Relaxed structures from a DFT study of interstitial H near the interface of SiO2 on Si(110)

They can include metastable forms and reference structures, such as a clean host or a free molecule. Learned potentials proposed many of the starting structures, and made any amorphous part.

A periodic cell (H7O73Si152, net moment 1 μB), relaxed in HSE06:
232
Lattice="10.8886 0 0 0 11.5491 0 -0.1241 0.8352 31.0585" pbc="T T T"
Si 1.53 4.088 0.542
Si 1.517 0.308 0.637
Si 7.96 6.073 0.644
Si 7.931 2.157 0.653
Si 2.871 6.042 0.684
Si 1.445 7.893 0.681
Si 2.734 9.859 0.733
Si 2.916 2.195 0.791
Si 8.069 9.92 0.815
Si 6.634 0.206 0.86
Si 6.674 4.127 0.869
Si 6.69 8.027 0.867
Si 0.033 4.106 2.44
Si 0.016 0.286 2.503
Si 9.509 2.19 2.45
Si 9.521 6.028 2.454
Si -0.006 7.945 2.553
Si 9.546 9.896 2.624
Si 4.073 6.029 2.705
Si 3.999 9.871 2.715
Si 5.348 0.238 2.784
Si 4.059 2.198 2.809
Si 5.403 4.111 2.8
Si 5.385 7.981 2.784
Si 1.294 0.266 4.512
Si 8.186 2.182 4.459
Si 1.287 4.113 4.48
Si 8.191 6.027 4.46
Si 1.296 7.948 4.532
Si 6.822 0.255 4.588
Si 2.633 2.192 4.627
Si 6.839 4.107 4.61
Si 2.653 6.029 4.561
Si 6.831 7.954 4.604
Si 2.633 9.881 4.59
Si 8.183 9.883 4.558
Si 9.499 2.178 6.422
Si 10.847 4.108 6.429
Si 9.495 6.031 6.429
Si 5.421 0.257 6.48
Si 10.851 0.256 6.455
Si 4.055 2.185 6.496
Si 5.428 4.105 6.493
Si 4.055 6.024 6.462
Si 5.422 7.95 6.492
Si 10.852 7.949 6.47
Si 4.054 9.878 6.473
Si 9.505 9.877 6.491
Si 8.128 2.177 8.348
Si 1.342 0.251 8.372
Si 6.768 0.251 8.4
Si 2.696 2.18 8.406
Si 1.333 4.102 8.357
Si 6.771 4.101 8.411
Si 2.7 6.024 8.387
Si 8.125 6.028 8.355
Si 1.341 7.947 8.385
Si 6.765 7.949 8.42
Si 2.702 9.873 8.4
Si 8.125 9.874 8.397
Si 4.049 2.175 10.326
Si 9.497 2.171 10.264
Si -0.036 4.101 10.278
Si 5.41 4.1 10.329
Si 4.049 6.022 10.318
Si 9.493 6.025 10.271
Si -0.029 7.943 10.305
Si 5.412 7.946 10.348
Si 4.051 9.867 10.332
Si 9.502 9.868 10.303
Si -0.03 11.795 10.289
Si 5.405 11.796 10.316
Si 2.668 2.175 12.225
Si 8.13 2.167 12.182
Si 1.311 4.1 12.217
Si 6.782 4.101 12.235
Si 2.685 6.019 12.235
Si 8.143 6.026 12.2
Si 1.318 7.939 12.244
Si 2.677 9.858 12.249
Si 8.148 9.868 12.226
Si 1.326 11.786 12.217
Si 6.777 11.783 12.218
Si 6.78 7.952 12.27
Si 4.06 2.167 14.112
Si 9.492 2.153 14.088
Si 4.072 6.04 14.141
Si 9.496 6.024 14.119
Si -0.033 11.791 14.136
Si 5.371 11.778 14.103
Si -0.04 4.086 14.155
Si 5.41 4.091 14.151
Si -0.032 7.946 14.18
Si 5.416 7.959 14.204
Si 4.016 9.856 14.191
Si 9.493 9.864 14.157
Si 8.11 2.08 15.972
Si 1.437 4.097 15.998
Si 2.706 6.049 16.045
Si 8.095 5.997 15.996
Si 8.066 9.868 16.032
Si 6.697 11.756 16.018
Si 2.773 2.166 16.057
Si 6.785 4.045 16.057
Si 1.294 7.954 16.14
Si 2.663 9.88 16.145
Si 1.341 11.843 16.051
Si 6.721 7.942 16.18
H 9.757 3.448 16.61
Si 9.628 2.405 17.832
Si 9.52 5.943 17.832
Si 9.411 9.994 17.928
Si 4.117 2.173 18.003
Si 5.449 4.104 18.009
Si 0.251 4.229 17.983
Si 4.05 5.994 17.968
Si 10.68 7.987 17.986
Si 5.422 11.771 17.992
Si -0.04 11.856 17.959
Si 5.296 7.944 18.136
Si 3.954 9.959 18.146
O 8.53 2.859 18.965
O 8.547 5.588 19.124
H 3.207 2.175 19.186
O 8.555 10.13 19.332
O 0.85 11.699 19.337
O 6.415 11.685 19.302
O 6.343 4.174 19.404
O 1.117 4.445 19.369
O 3.207 6.006 19.379
O 3.047 10.256 19.507
O 6.094 7.686 19.571
Si 7.935 4.192 19.673
Si 7.432 10.853 20.233
Si 2 5.449 20.28
Si 0.271 7.979 20.273
Si 1.713 10.726 20.31
O 0.92 9.389 20.747
O 1.133 6.705 20.801
H 9.831 7.906 20.905
Si 6.134 8.18 21.102
O 6.689 9.698 21.081
O 8.349 4.091 21.209
O 8.072 11.909 21.275
O 2.545 4.65 21.555
O 1.932 11.52 21.689
O 4.661 8.209 21.785
O 7.017 7.202 22.063
O 3.05 2.162 22.332
O 4.968 3.969 22.38
Si 3.371 3.729 22.557
Si 8.755 4.582 22.677
Si 7.706 0.819 22.782
O 6.608 1.991 22.812
O 9.208 6.141 22.758
Si 2.084 1.011 22.915
O 9.98 3.7 23.22
Si 8.131 7.252 23.257
O 0.706 1.67 23.445
Si 6.105 3.405 23.392
Si 4.484 8.329 23.39
O 8.458 8.844 23.428
O 9.044 1.258 23.543
O 7.394 4.367 23.542
O 7.048 11.132 23.547
O 3.269 9.311 23.741
H 0.442 9.624 23.919
Si 10.208 2.282 23.965
O 4.123 6.869 24.003
O 5.87 8.887 24.025
O 2.974 4.039 24.1
Si 7.27 9.686 24.184
O 2.718 11.784 24.188
O 0.863 9.931 24.721
Si 2.441 10.279 24.738
O 5.393 3.284 24.849
O 7.859 6.827 24.814
Si 3.948 3.802 25.378
Si 3.62 6.697 25.538
O 10.105 2.528 25.568
O 2.018 6.918 25.641
O 7.638 9.912 25.737
O 10.291 7.114 25.941
O 9.042 4.86 26.127
O 4.056 5.245 26.108
Si 8.811 6.457 26.078
O 3.318 2.684 26.339
O 2.92 10.08 26.273
H 6.73 12.247 26.254
O 4.364 7.863 26.357
Si 9.465 3.433 26.75
Si 0.819 7.038 26.714
Si 6.82 10.879 26.764
O 5.358 10.265 26.955
Si 4.1 9.294 27.058
O 8.149 2.785 27.446
O 8.112 7.018 27.42
O 1.398 1.307 27.596
O 0.906 5.781 27.706
O 1.04 8.313 27.668
Si 2.673 2.281 27.751
O 10.502 3.599 27.981
O 7.525 10.866 28.213
O 9.899 12.016 28.377
O 2.193 3.633 28.502
O 9.719 9.418 28.523
Si 0.814 4.47 28.61
O 3.883 8.913 28.618
O 3.751 1.481 28.655
O 7.368 4.941 28.724
Si 7.461 3.347 28.8
Si 7.405 6.539 28.784
Si 0.575 12.111 28.768
O 5.944 2.823 28.887
O 5.898 7.129 28.868
Si 0.396 9.174 28.851
O 1.149 10.606 28.928
Si 8.961 10.796 28.896
Si 4.759 7.994 29.63
Si 4.814 2.049 29.726
O 8.309 2.922 30.124
O 8.279 6.97 30.092
O 0.706 1.312 30.197
O 0.573 4.845 30.165
O 0.519 8.499 30.311
O 3.75 7.009 30.429
O 8.838 10.874 30.498
O 5.528 0.883 30.582
O 4.014 3.027 30.733
O 5.521 8.98 30.654
H 3.554 10.693 30.653
H 5.587 5.019 30.8

A periodic cell (H13O146Si304, charge +1), relaxed in HSE06:
463
Lattice="10.8886 11.5491 0 -10.8886 11.5491 0 -0.1241 0.8352 31.0585" pbc="T T T"
Si 1.529 4.094 0.549
Si 1.528 15.642 0.549
Si -9.377 11.863 0.641
Si 1.511 11.862 0.642
Si 2.87 6.046 0.693
Si -2.929 6.086 0.655
Si 1.444 7.899 0.692
Si -8.158 9.866 0.735
Si 2.731 9.866 0.735
Si -2.958 13.714 0.656
Si 7.93 13.715 0.654
Si -2.928 17.635 0.657
Si 2.869 17.595 0.692
Si 1.443 19.448 0.692
Si -2.827 9.931 0.819
Si 8.062 9.932 0.821
Si -7.976 13.749 0.792
Si 2.913 13.748 0.792
Si -4.203 8.036 0.873
Si 6.687 8.037 0.875
Si -4.261 11.767 0.856
Si 6.627 11.768 0.857
Si -4.212 15.686 0.872
Si 6.676 15.686 0.871
Si 0.03 4.119 2.444
Si 0.03 15.668 2.445
Si 0.013 0.298 2.509
Si -1.38 2.202 2.452
Si -1.367 6.042 2.461
Si 0.013 11.847 2.51
Si -1.38 13.751 2.454
Si -1.367 17.591 2.464
Si -0.005 7.959 2.563
Si -1.344 9.908 2.626
Si -0.005 19.508 2.564
Si -1.345 21.458 2.628
Si 4.074 6.04 2.711
Si -6.891 9.883 2.717
Si 3.998 9.883 2.718
Si 4.073 17.589 2.711
Si -5.507 7.993 2.79
Si 5.383 7.993 2.792
Si -5.542 11.799 2.784
Si 5.346 11.799 2.785
Si -6.828 13.757 2.808
Si 4.06 13.757 2.809
Si -5.485 15.671 2.802
Si 5.404 15.671 2.802
Si 1.288 4.128 4.479
Si -2.698 6.043 4.465
Si 1.3 7.964 4.54
Si -9.593 11.831 4.515
Si 1.296 11.831 4.517
Si -2.701 13.746 4.463
Si 8.187 13.746 4.46
Si 1.289 15.677 4.481
Si -2.698 17.593 4.467
Si 1.299 19.514 4.54
Si 2.654 6.044 4.564
Si -4.056 7.97 4.606
Si 6.833 7.971 4.609
Si -8.254 9.897 4.594
Si -2.704 9.899 4.56
Si 2.635 9.896 4.596
Si 8.183 9.9 4.562
Si -4.064 11.819 4.586
Si 6.823 11.82 4.588
Si -8.254 13.756 4.626
Si 2.635 13.756 4.628
Si -4.047 15.672 4.611
Si 6.841 15.672 4.611
Si 2.654 17.594 4.564
Si -1.387 2.196 6.423
Si -0.039 4.126 6.426
Si -1.39 6.05 6.43
Si -1.386 13.745 6.426
Si -0.039 15.676 6.429
Si -1.389 17.6 6.432
Si -0.034 0.275 6.458
Si 4.06 6.043 6.461
Si -5.463 7.97 6.492
Si -0.033 7.967 6.475
Si 5.425 7.97 6.495
Si -6.83 9.898 6.474
Si -1.379 9.896 6.492
Si 4.058 9.899 6.477
Si -5.464 11.826 6.479
Si -0.034 11.823 6.46
Si 5.424 11.826 6.483
Si -6.829 13.752 6.494
Si 4.06 13.753 6.497
Si -5.457 15.672 6.492
Si 5.432 15.673 6.493
Si 4.06 17.593 6.46
Si -0.034 19.518 6.475
Si -1.38 21.447 6.493
Si 1.339 4.124 8.35
Si 2.706 6.045 8.383
Si -2.758 6.05 8.355
Si -4.118 7.972 8.417
Si 1.348 7.97 8.387
Si 6.77 7.974 8.421
Si -8.181 9.898 8.403
Si -2.758 9.896 8.396
Si 2.707 9.897 8.406
Si 8.129 9.897 8.398
Si -9.542 11.823 8.374
Si -4.114 11.823 8.398
Si 1.348 11.824 8.376
Si 6.773 11.824 8.403
Si -8.187 13.75 8.403
Si -2.755 13.747 8.354
Si 8.134 13.747 8.35
Si 2.702 13.751 8.407
Si -4.111 15.672 8.408
Si 1.34 15.674 8.352
Si 6.777 15.672 8.41
Si -2.76 17.6 8.356
Si 2.705 17.596 8.382
Si 1.348 19.521 8.386
Si -1.385 2.196 10.266
Si -0.03 4.126 10.268
Si 4.06 6.05 10.309
Si -1.386 6.053 10.269
Si -5.47 7.974 10.343
Si -0.018 7.972 10.308
Si 5.417 7.975 10.347
Si -6.829 9.896 10.334
Si -1.375 9.896 10.299
Si 4.057 9.897 10.339
Si -10.914 11.82 10.291
Si -5.472 11.822 10.315
Si -0.022 11.821 10.294
Si 5.414 11.822 10.323
Si -6.833 13.747 10.323
Si -1.383 13.746 10.271
Si 4.055 13.748 10.328
Si -5.473 15.672 10.322
Si -0.031 15.678 10.271
Si 5.416 15.672 10.326
Si -1.388 17.605 10.27
Si 4.06 17.598 10.307
Si -0.021 19.523 10.306
Si -1.382 21.445 10.304
Si 1.326 4.131 12.194
Si -2.742 6.052 12.194
Si 2.692 6.052 12.218
Si 1.333 7.975 12.246
Si -2.724 9.897 12.221
Si 8.156 9.898 12.229
Si -9.562 11.812 12.223
Si -4.095 11.809 12.218
Si 1.329 11.813 12.227
Si 6.787 11.813 12.228
Si -8.217 13.745 12.22
Si -2.746 13.747 12.194
Si 2.674 13.745 12.231
Si 8.142 13.743 12.188
Si -4.1 15.678 12.227
Si 1.328 15.68 12.197
Si 6.789 15.672 12.231
Si -2.747 17.608 12.193
Si 2.695 17.602 12.219
Si 1.331 19.523 12.24
Si -4.091 7.986 12.256
Si 6.784 7.988 12.27
Si -8.199 9.895 12.253
Si 2.695 9.897 12.264
Si -1.367 2.191 14.085
Si -0.026 4.121 14.115
Si -1.388 6.055 14.109
Si 4.072 6.074 14.121
Si -5.494 11.808 14.106
Si 5.418 11.82 14.142
Si -6.827 13.729 14.108
Si -1.36 13.735 14.098
Si 4.064 13.73 14.121
Si -5.496 15.665 14.119
Si -0.032 15.685 14.12
Si 5.411 15.658 14.141
Si -1.389 17.621 14.108
Si 4.112 17.63 14.097
Si -5.455 8.004 14.184
Si -0.017 7.967 14.183
Si 5.411 7.996 14.199
Si -6.862 9.891 14.199
Si -1.389 9.879 14.16
Si 4.033 9.905 14.214
Si -0.027 11.804 14.155
Si -0.018 19.533 14.177
Si -1.392 21.443 14.163
Si -0.022 23.365 14.151
Si 1.461 4.105 15.943
Si 1.548 15.703 15.876
Si -2.815 6.045 15.97
Si 2.721 6.062 16.027
Si -2.818 9.888 16.034
Si 8.076 9.902 16.045
Si -4.157 11.805 16.021
Si 6.784 11.851 16.048
Si -2.783 13.724 15.957
Si 8.211 13.744 16.013
Si 6.789 15.636 16.039
Si -4.139 15.656 16.029
Si -2.843 17.607 15.953
Si 2.775 17.668 16.004
Si 1.324 11.845 16.089
Si -9.561 11.852 16.086
Si -8.115 13.715 16.052
Si 2.779 13.711 16.076
Si 1.309 19.529 16.136
Si -4.187 7.975 16.177
Si 1.299 7.96 16.151
Si 6.687 7.995 16.188
Si -8.212 9.91 16.162
Si 2.671 9.892 16.171
H -0.178 14.519 17.599
Si 0.178 4.177 17.843
Si -1.39 5.909 17.788
Si 0.323 16.033 17.777
Si -1.443 17.557 17.785
Si -1.256 2.324 17.911
Si -1.456 13.606 17.885
Si -1.472 21.527 17.946
Si 4.033 5.973 17.972
Si -0.207 7.918 18.002
Si -1.5 9.882 17.952
Si -0.043 11.696 18.02
Si -5.44 11.785 17.989
Si 5.463 11.787 17.995
Si -6.767 13.722 17.996
Si 4.133 13.727 18.012
Si -5.43 15.645 17.996
Si 5.472 15.649 17.997
Si 4.065 17.534 17.961
Si -0.193 19.533 17.994
Si -0.04 23.379 18.02
Si -5.595 7.945 18.155
Si 5.275 7.934 18.167
Si -6.908 9.969 18.162
Si 3.986 9.975 18.159
O -2.302 5.495 19.101
O 8.599 14.298 19.122
O -2.136 14.389 19.117
O -2.284 17.097 19.12
H -7.664 13.735 19.187
H 3.227 13.741 19.197
O 0.998 4.326 19.279
O 3.094 5.915 19.314
O 8.548 10.101 19.343
O -4.413 11.714 19.276
O 6.432 11.692 19.318
O -4.455 15.623 19.337
O 1.012 15.986 19.252
O 3.139 17.492 19.321
O -2.352 10.067 19.353
O -10.019 11.635 19.375
O 0.84 11.584 19.391
O 6.378 15.662 19.378
O -7.778 10.279 19.537
O 3.123 10.302 19.537
O -4.802 7.676 19.588
O 6.082 7.665 19.594
Si -2.926 4.124 19.7
Si -2.891 15.713 19.699
Si 1.899 5.309 20.205
Si -3.459 10.838 20.242
Si 1.945 16.923 20.227
Si 0.281 7.902 20.291
Si -9.135 10.683 20.344
Si 7.439 10.844 20.251
Si 0.281 19.485 20.29
Si 1.761 10.649 20.356
O 1.068 9.246 20.732
O 1.015 20.852 20.73
O 1.035 6.546 20.776
O 1.085 18.159 20.79
H -1.04 7.934 20.942
H -1.046 19.459 20.925
Si -4.786 8.185 21.119
Si 6.115 8.18 21.124
O -4.258 9.714 21.076
O 6.675 9.694 21.086
O -2.584 4.121 21.25
O -2.571 15.681 21.247
O -2.807 11.887 21.281
O 8.086 11.888 21.295
O 2.488 4.492 21.45
O 2.485 16.05 21.448
O -8.954 11.473 21.725
O 1.921 11.457 21.729
O -6.264 8.211 21.789
O 4.637 8.221 21.793
O -3.902 7.216 22.083
O -3.897 18.75 22.088
O 3.057 13.641 22.346
O -5.949 15.508 22.341
O 4.934 15.498 22.341
O -7.809 13.641 22.367
Si -7.543 15.224 22.52
Si 3.342 15.218 22.517
Si -2.169 4.596 22.715
Si -2.161 16.145 22.723
O -1.711 6.156 22.787
Si -3.193 12.371 22.781
Si 7.702 12.373 22.79
O -4.278 13.556 22.772
O 6.61 13.553 22.787
O -1.702 17.702 22.795
Si -8.824 12.526 22.944
Si 2.059 12.518 22.94
O -0.942 3.712 23.246
O -0.936 15.253 23.242
Si -2.788 7.267 23.279
Si -2.785 18.812 23.286
O 0.696 1.691 23.426
Si -6.444 8.335 23.396
Si 4.453 8.338 23.4
O -2.472 8.86 23.441
O 0.689 13.227 23.428
Si -4.815 14.952 23.368
Si 6.073 14.953 23.37
O -2.465 20.402 23.448
O -3.879 11.15 23.545
O -3.543 4.383 23.565
O 7.018 11.149 23.556
O -1.864 12.81 23.554
O 9.029 12.814 23.564
O -3.535 15.925 23.563
O -7.675 9.29 23.76
O 3.225 9.295 23.763
Si -0.69 2.287 23.974
O 2.937 4.047 24.048
O 4.106 6.87 24.004
O -5.062 8.909 24.027
O 5.837 8.906 24.033
Si -0.694 13.827 23.974
O 2.929 15.586 24.045
O 4.1 18.416 24.002
Si -3.66 9.706 24.189
Si 7.238 9.705 24.196
O -8.218 11.772 24.242
O 2.677 11.775 24.237
O 0.802 10.061 24.615
O 0.794 21.608 24.617
H 0.381 9.205 24.684
H 0.373 20.752 24.688
O -3.043 6.843 24.84
Si -8.5 10.262 24.758
Si 2.396 10.265 24.759
O -5.549 14.814 24.811
O 5.334 14.816 24.812
O -3.046 18.384 24.844
Si -6.993 15.342 25.338
Si 3.89 15.339 25.337
Si 3.607 6.695 25.539
Si 3.603 18.243 25.538
O -0.778 2.533 25.578
O -0.787 14.074 25.576
O 2.005 6.951 25.652
O -3.288 9.933 25.74
O 7.609 9.929 25.748
O 2.002 18.501 25.653
O -0.594 7.149 25.938
O -0.596 18.695 25.939
O -1.82 4.88 26.137
O 4.009 5.227 26.084
Si -2.075 6.473 26.09
O -1.819 16.424 26.136
O 3.999 16.774 26.081
Si -2.076 18.018 26.093
O -8.008 10.016 26.285
O 2.885 10.023 26.287
H -4.207 12.26 26.277
H 6.689 12.259 26.275
O -7.627 14.229 26.303
O 3.257 14.226 26.302
O -6.518 7.835 26.369
O 4.37 7.839 26.371
Si 0.813 7.03 26.738
Si 0.81 18.578 26.74
Si -1.422 3.439 26.755
Si -4.106 10.89 26.777
Si 6.788 10.889 26.779
Si -1.424 14.983 26.756
O -5.564 10.264 26.963
O 5.328 10.267 26.962
Si -6.804 9.268 27.066
Si 4.088 9.272 27.067
O -2.759 7.033 27.438
O -2.751 14.35 27.442
O 8.139 14.352 27.439
O -2.757 18.579 27.44
O -9.497 12.843 27.604
O 1.391 12.842 27.605
O 0.893 5.759 27.699
O 1.018 8.302 27.696
Si -8.226 13.825 27.735
Si 2.662 13.823 27.737
O 0.891 17.306 27.7
O 1.014 19.85 27.696
O -0.395 3.588 27.998
O -0.393 15.132 27.995
O -3.384 10.869 28.219
O 7.504 10.872 28.224
O -1.003 12.017 28.379
O 9.886 12.019 28.38
O 2.19 3.624 28.499
O -1.188 9.421 28.529
O 2.19 15.173 28.499
O -1.189 20.971 28.531
Si 0.81 4.455 28.619
O -7.017 8.891 28.627
O 3.875 8.895 28.628
O -7.124 13.042 28.626
O 3.764 13.041 28.627
Si 0.809 16.002 28.619
O -3.505 4.955 28.734
O -3.503 16.503 28.736
Si -3.473 6.551 28.798
Si -10.327 12.111 28.776
Si 0.561 12.11 28.778
Si -3.428 14.908 28.805
Si 7.461 14.909 28.802
Si -3.473 18.099 28.801
O -4.983 7.134 28.878
Si 0.373 9.174 28.874
O 1.13 10.603 28.945
Si -1.946 10.801 28.899
Si 8.943 10.804 28.902
O -4.948 14.396 28.891
O 5.941 14.396 28.889
O -4.981 18.683 28.88
Si 0.372 20.723 28.875
O 1.13 22.152 28.943
Si -6.129 7.989 29.642
Si 4.761 7.99 29.643
Si -6.078 13.61 29.716
Si 4.811 13.61 29.715
O -2.602 6.986 30.106
O -2.58 14.474 30.126
O 8.308 14.474 30.125
O -2.601 18.534 30.108
O 0.577 4.848 30.169
O -10.194 12.864 30.203
O 0.693 12.864 30.205
O 0.575 16.393 30.169
O 0.496 8.501 30.334
O 0.495 20.051 30.334
O 3.756 7.003 30.442
O 3.756 18.55 30.442
O -2.062 10.882 30.501
O 8.829 10.885 30.504
O -5.363 12.446 30.576
O 5.526 12.447 30.576
O -5.375 8.984 30.662
O 5.515 8.984 30.664
H -7.338 10.704 30.654
H 3.552 10.704 30.656
O -6.889 14.578 30.723
O 3.999 14.578 30.723
H -5.299 16.575 30.803
H 5.588 16.574 30.803
